Relaxed surfaces of Na8BeAl4Si7O24Cl2 (P-4)

Miller indices refer to the conventional cell with roughly a = 8.7 Å, c = 8.8 Å. A slab's termination, or an adsorbate's site, needn't be the most stable one. Unless it was free, the lattice is the bulk crystal's, which may come from another functional.

A (101) slab (8 Al, 2 Be, 4 Cl, 16 Na, 48 O and 14 Si atoms), relaxed in r2SCAN with the first 33 atoms held:
92
Lattice="8.7937 0 0 0 12.4388 0 0 0 27.3909" pbc="T T F"
Na 2.718 7.677 11.536
Na 7.208 1.552 11.596
O 5.756 4.119 11.848
O 4.938 1.502 11.911
O 1.235 5.196 11.859
O 5.643 11.44 11.939
O 0.503 7.766 11.972
O 1.206 10.33 11.994
Si 4.397 0.003 12.174
Al 4.363 3.121 12.161
Be 0 6.222 12.174
Si 0.005 9.254 12.201
Na 6.076 5.585 13.629
Na 1.48 3.892 13.687
O 8.291 6.02 13.718
Cl 4.397 7.745 13.696
Na 5.901 9.968 13.676
Na 1.586 11.864 13.724
O 3.855 12.179 13.674
Cl 0 1.591 13.761
O 3.799 3.349 13.79
O 8.252 9.54 13.766
Si 8.789 6.25 15.206
Si 4.397 3.114 15.284
Si 0 9.333 15.284
Al 4.431 12.429 15.292
O 4.995 1.62 15.52
O 5.62 4.166 15.49
O 1.256 5.289 15.537
O 0.542 7.815 15.492
O 1.22 10.371 15.556
O 5.762 11.332 15.577
Na 2.892 7.726 15.92
Na 6.919 1.735 6.849
Na 2.366 11.354 7.207
Na 5.927 11.222 7.344
Cl 4.291 0.961 7.401
O 3.934 9.86 7.494
O 8.097 3.351 7.582
O 8.023 12.271 7.576
Si 4.346 9.367 8.928
Si 8.7 0.037 8.994
Si 8.723 3.128 8.978
O 4.844 7.777 9.024
O 1.245 11.537 9.249
O 0.473 1.58 9.284
Al 4.487 6.169 9.325
O 1.232 4.064 9.351
O 5.801 5.128 9.397
O 5.731 10.148 9.355
Na 2.788 1.552 9.63
Na 7.125 7.782 9.886
O 3.006 5.85 10.052
O 3.196 9.53 10.103
O 7.654 12.204 10.227
O 7.664 3.395 10.255
Si 2.063 4.626 10.619
Al 2.166 10.865 10.581
Al 6.625 10.879 10.623
Si 6.729 4.669 10.66
O 3.017 3.399 11.113
O 7.517 5.955 11.197
O 3.133 12.196 11.196
O 7.496 9.534 11.313
Na 7.176 1.49 15.768
O 7.61 6.026 16.295
O 7.59 9.637 16.338
O 3.069 12.112 16.329
O 3.186 3.33 16.371
Al 2.305 4.778 16.84
Al 6.551 4.76 16.823
Si 6.693 10.932 16.842
Si 2.135 10.893 16.851
O 7.533 3.316 17.302
O 3.072 9.633 17.282
O 7.578 12.203 17.271
O 3.337 6.043 17.357
Na 2.895 1.47 17.727
Be 0.129 0.028 17.91
Si 0.148 3.023 17.898
O 1.248 11.477 18.029
O 1.219 4.137 18.143
Na 7.221 7.5 18.092
Al 4.5 9.293 18.13
O 5.773 10.403 18.067
O 0.563 1.542 18.169
O 5.769 5.365 18.208
Si 4.395 6.135 18.642
O 4.895 7.742 18.579
Cl 0.535 8.079 19.394
O 3.764 5.68 19.988
Na 1.708 6.025 20.278

A (110) slab (8 Al, 2 Be, 4 Cl, 16 Na, 48 O and 14 Si atoms), relaxed in r2SCAN with the first 34 atoms held:
92
Lattice="8.7974 0 0 0 12.4362 0 0 0 27.3711" pbc="T T F"
Na 5.086 3.167 11.5
Na 0.578 9.468 11.452
O 3.472 0.48 11.822
O 3.524 5.72 11.84
O 7.08 9.4 11.836
O 7.849 11.918 11.805
O 2.778 2.996 11.867
O 7.908 6.66 11.864
Si 2.164 1.506 12.075
Al 2.203 4.629 12.118
Si 6.634 10.937 12.082
Al 6.595 7.76 12.166
Na 8.219 0.875 13.545
O 1.718 1.26 13.613
Na 3.712 7.142 13.628
O 6.019 11.145 13.573
Cl 6.644 3.109 13.686
Cl 2.153 9.327 13.686
Na 3.712 11.512 13.743
O 1.718 4.958 13.759
Na 8.219 5.343 13.827
O 6.019 7.509 13.798
Al 6.595 10.894 15.205
Al 2.203 1.589 15.253
Si 2.164 4.712 15.296
Si 6.634 7.717 15.289
O 3.524 0.498 15.531
O 2.778 3.222 15.504
O 3.472 5.738 15.549
O 7.08 9.254 15.535
O 7.908 11.995 15.507
O 7.849 6.736 15.566
Na 5.086 3.052 15.871
Na 0.578 9.186 15.919
Na 3.926 0.11 7.167
O 1.836 11.553 7.41
O 6.054 0.633 7.522
Na 8.415 12.022 7.555
O 6.838 2.967 8.758
Si 6.52 1.323 8.868
Si 2.091 11.067 8.898
O 2.669 9.484 8.988
Al 6.573 4.567 9.161
O 7.85 5.648 9.314
O 3.46 6.775 9.317
Al 2.211 7.899 9.306
O 7.903 0.733 9.412
O 3.489 11.878 9.372
Na 0.292 2.833 9.849
Na 4.937 9.363 9.828
O 0.863 11.179 9.917
O 5.302 1.266 10.044
O 5.141 4.909 9.969
O 0.738 7.514 10.014
Si 4.395 0.019 10.583
Be 8.782 0.002 10.585
Si 4.357 6.212 10.559
Si 8.749 6.183 10.577
O 0.922 4.946 10.945
O 5.327 7.432 10.974
O 5.354 11.213 11.024
O 0.998 1.181 11.054
O 0.836 1.308 16.244
O 0.888 4.955 16.178
O 5.296 7.494 16.228
O 5.212 11.131 16.219
Si 0.013 0.035 16.781
Be 0.048 6.223 16.791
Si 4.446 6.21 16.787
Si 4.399 12.401 16.8
O 5.479 5.009 17.121
O 0.95 11.192 17.145
O 5.358 1.2 17.223
O 1.1 7.405 17.168
O 7.981 5.626 17.999
O 3.589 6.768 18.009
Na 5.161 9.201 17.976
O 7.962 0.526 18.065
Al 6.711 1.655 18.131
Na 0.678 3.745 18.11
Al 2.275 10.742 18.091
O 3.541 11.865 18.058
O 6.98 3.279 18.405
Si 6.602 4.911 18.414
Si 2.132 7.548 18.395
O 2.681 9.143 18.373
Cl 3.075 3.186 18.957
Cl 7.49 9.483 19.05
O 5.983 5.499 19.73
O 1.717 6.989 19.801
Na 8.194 7.027 19.85
Na 3.711 5.547 20.072

A (111) slab (12 Al, 3 Be, 6 Cl, 24 Na, 72 O and 21 Si atoms), relaxed in r2SCAN with the first 60 atoms held:
138
Lattice="12.4362 0 0 6.2181 10.7731 0 0 0 30.2303" pbc="T T F"
O 3.222 5.119 11.633
O 13.7 8.189 11.612
O 4.972 8.221 11.657
O 5.738 5.711 11.996
O 12.934 5.743 12.041
O 15.618 10.104 12.033
O 4.958 3.245 12.446
O 11.172 7.614 12.425
O 7.464 7.667 12.44
O 6.66 0.023 12.488
O 18.137 10.713 12.502
O 13.696 3.161 12.565
Na 15.488 7.215 12.665
Cl 9.327 3.559 12.757
Na 11.512 4.865 13.609
Na 9.468 0.983 13.672
Na 7.142 4.798 13.703
Si 7.717 8.143 14.034
Si 6.218 0.006 14.053
Be 12.436 0.006 14.053
Si 13.942 2.638 14.078
Al 4.629 2.695 14.065
Al 10.894 8.063 14.079
O 9.254 8.649 14.09
O 4.93 0.988 14.206
O 1.228 1.08 14.178
O 6.736 9.295 14.508
O 2.996 3.02 14.602
O 11.995 9.309 14.591
O 7.506 0.478 14.927
O 7.509 6.781 14.896
O 11.208 0.482 15.023
O 12.916 3.561 15.04
O 5.72 3.613 15.055
O 11.145 6.651 15.08
Na 9.186 10.746 15.101
Cl 15.545 7.226 15.349
Na 5.343 8.594 16.143
Na 3.167 4.692 16.234
Na 13.311 8.431 16.373
Si 10.93 0.908 16.526
Al 7.808 0.915 16.583
Si 6.218 3.598 16.592
Si 12.436 3.598 16.592
Al 7.76 6.309 16.561
O 9.44 1.53 16.71
O 7.482 4.6 16.69
O 11.19 4.632 16.735
Si 10.937 6.292 16.652
O 11.957 2.122 17.074
O 6.716 2.154 17.119
O 9.4 6.515 17.11
O 4.954 4.025 17.503
O 13.682 4.078 17.518
O 17.394 10.429 17.523
O 11.918 7.124 17.58
O 6.66 7.207 17.566
O 13.696 10.345 17.643
Na 9.27 3.626 17.743
Cl 9.327 10.743 17.834
O 13.225 3.762 7.363
O 7.501 6.856 7.511
Cl 15.722 7.164 7.938
Na 5.736 8.054 7.92
Na 2.819 4.5 8.116
Si 12.633 3.567 8.781
Na 13.652 8.302 8.844
Si 7.733 6.269 8.925
O 9.305 1.52 9.049
Si 7.756 1.023 9.073
O 11.212 4.423 9.108
O 7.482 4.688 9.203
Al 10.901 0.974 9.325
O 12.178 2.029 9.256
Be 6.376 3.703 9.441
Al 10.849 6.041 9.351
O 6.761 2.172 9.514
O 9.258 6.522 9.578
O 13.77 10.394 9.834
O 13.735 4.006 9.902
O 11.997 7.15 9.949
O 4.991 4.069 9.952
O 6.753 7.158 9.989
O 17.351 10.224 10.003
Na 9.225 3.649 10.071
Cl 9.378 10.771 10.349
Na 5.224 1.356 11.141
Na 9.301 8.317 11.173
Na 1.05 1.207 11.35
Si 4.696 4.51 11.465
Al 14.037 4.49 11.509
Si 6.228 7.187 11.504
Si 12.446 7.185 11.541
Al 13.981 9.894 11.532
Si 17.166 9.849 11.596
Na 0.883 1.114 18.616
Na 9.679 8.151 18.726
Na 5.338 1.216 18.782
Si 13.979 4.498 19.138
Si 6.251 7.286 19.142
O 13.732 8.15 19.129
Si 13.884 9.739 19.134
Al 4.722 4.488 19.188
O 3.061 5.076 19.172
Be 12.475 7.138 19.168
Al 16.976 9.949 19.173
O 4.969 8.27 19.297
O 12.941 5.602 19.616
O 15.351 10.153 19.646
O 5.811 5.807 19.685
O 13.869 3.076 19.928
O 7.525 7.93 19.95
O 4.875 3.02 20.112
Na 15.474 7.192 20.132
O 12.791 10.535 20.052
O 11.308 7.68 20.166
O 11.501 0.309 20.291
Cl 9.26 3.761 20.373
O 1.677 0.255 20.664
Al 7.944 9.151 21.129
Na 9.45 1.187 21.253
Al 1.823 2.067 21.291
Na 11.399 5.197 21.264
Si 0.158 0.25 21.473
Na 7.1 4.957 21.589
Si 4.835 2.672 21.73
Si 10.977 8.138 21.693
O 9.512 8.923 21.723
Si 12.755 10.69 21.714
O 5.474 1.155 21.915
O 3.272 2.314 22.137
O 12.781 1.666 22.21
O 11.94 9.37 22.246
O 6.558 9.576 22.15
O 7.93 0.163 22.365
O 5.542 3.804 22.548
O 10.996 6.859 22.626
Na 3.846 0.023 23.048

A (121) slab (12 Al, 3 Be, 6 Cl, 24 Na, 72 O and 21 Si atoms), relaxed in r2SCAN with the first 54 atoms held:
138
Lattice="12.4388 0 0 0.0053 15.2333 0 0 0 26.5626" pbc="T T F"
O 8.284 10.696 11.054
O 10.829 10.311 11.547
O 10.851 2.684 11.609
Na 6.802 4.731 11.777
Na 6.865 12.478 11.756
O 2.86 0.04 11.941
Na 2.335 4.699 11.885
Na 2.481 12.339 11.871
O 6.538 0.127 11.977
O 6.461 7.717 11.972
Na 10.897 14.792 12.005
Na 10.989 7.17 12.116
O 2.823 7.738 12.133
Al 0.02 10.17 12.139
Si 9.333 2.541 12.172
Si 12.416 2.602 12.22
Si 9.336 10.158 12.172
O 0.184 1.03 12.58
O 9.061 0.989 12.569
O 9.129 8.593 12.563
O 0.332 8.551 12.7
Na 4.71 1.051 12.93
Si 7.749 0.028 12.997
Na 4.723 8.77 13.033
O 8.33 13.748 13.045
Al 1.532 0.029 13.069
Cl 4.637 3.784 13.051
O 8.336 5.924 13.086
O 1.032 6.051 13.141
Si 1.539 7.553 13.113
Al 7.802 7.589 13.067
Cl 4.704 11.454 13.088
O 1.01 13.609 13.085
O 0.207 3.53 13.486
O 9.126 3.468 13.49
O 9.101 11.032 13.523
O 0.27 11.16 13.543
O 10.9 5.536 13.673
O 10.947 13.224 13.676
Si 9.412 5.061 13.947
Be 0.005 5.081 13.967
Si 0.008 12.697 13.967
Al 9.328 12.689 14.002
O 7.334 0.552 14.478
O 2.061 0.541 14.645
O 2.078 8.102 14.609
O 7.16 8.138 14.591
O 4.607 0.156 15.137
O 4.634 7.763 15.2
Na 0.643 2.323 15.346
Na 0.586 9.809 15.368
Na 8.698 2.184 15.461
O 9.082 5.119 15.532
Na 8.557 9.778 15.475
O 2.054 13.381 7.481
O 7.135 13.486 7.461
O 1.757 5.662 7.732
O 4.495 5.205 7.884
Na 0.512 7.521 8.142
O 4.6 12.656 8.089
Na 0.544 14.659 8.149
Na 8.533 15.021 8.154
Na 5.18 1.683 8.32
Na 4.53 10 8.404
O 0.181 10.006 8.495
Si 3.026 12.719 8.49
Si 6.184 12.88 8.537
O 9.162 2.388 8.623
Si 2.967 5.135 8.55
Al 5.85 4.919 8.824
O 2.937 3.487 8.941
O 2.684 11.145 8.911
O 6.516 11.225 8.852
O 6.65 3.445 8.992
Na 10.633 3.878 9.249
Si 1.461 10.128 9.396
Na 11.163 11.325 9.361
O 2.03 0.736 9.522
O 7.115 0.968 9.542
Si 7.854 2.388 9.488
O 7.292 8.484 9.517
O 2.164 8.654 9.488
Cl 10.788 13.969 9.514
Cl 10.87 6.422 9.629
Al 7.454 10.148 9.683
Al 1.963 2.414 9.759
O 3.121 5.874 10.038
O 6.41 6.049 9.959
O 2.968 13.521 9.991
O 6.257 13.619 9.988
O 4.609 0.496 10.087
O 4.765 8.218 10.081
Al 3.144 7.583 10.403
Si 6.226 7.607 10.363
Si 3.185 15.089 10.35
Be 6.174 15.176 10.372
O 1.118 10.711 10.919
O 0.931 3.028 10.959
O 8.241 2.997 11.057
Na 4.533 5.001 15.267
O 0.444 5.004 15.557
O 0.217 12.872 15.595
Na 4.561 12.385 15.71
Si 3.127 0.196 15.809
Al 6.218 0.219 15.765
Si 3.093 7.647 15.777
Si 6.172 7.736 15.802
O 8.969 12.824 15.753
O 2.859 6.11 16.14
O 4.94 3.091 16.195
O 6.424 6.185 16.222
O 6.466 13.738 16.305
O 2.877 13.874 16.333
Si 7.528 12.613 16.367
Al 1.718 12.674 16.37
Na 10.877 14.035 16.379
Cl 10.903 1.289 16.457
Al 7.643 5.052 16.45
Cl 10.803 8.982 16.505
Na 11.36 6.347 16.57
O 2.156 11.086 16.614
Si 1.498 5.269 16.76
O 7.155 11.182 16.82
O 2.945 1.198 17.026
O 2.924 8.642 17.011
O 6.387 8.734 17.013
O 6.656 1.236 17.072
O 2.234 3.876 17.202
Be 5.964 10.161 17.214
Si 5.992 2.684 17.395
Al 3.559 2.796 17.381
O 7.303 3.692 17.364
O 4.589 10.729 17.35
Si 3.088 10.166 17.682
O 0.841 6.193 17.867
O 4.901 2.744 18.591
Na 1.598 7.961 18.972
O 2.498 10.078 19.11
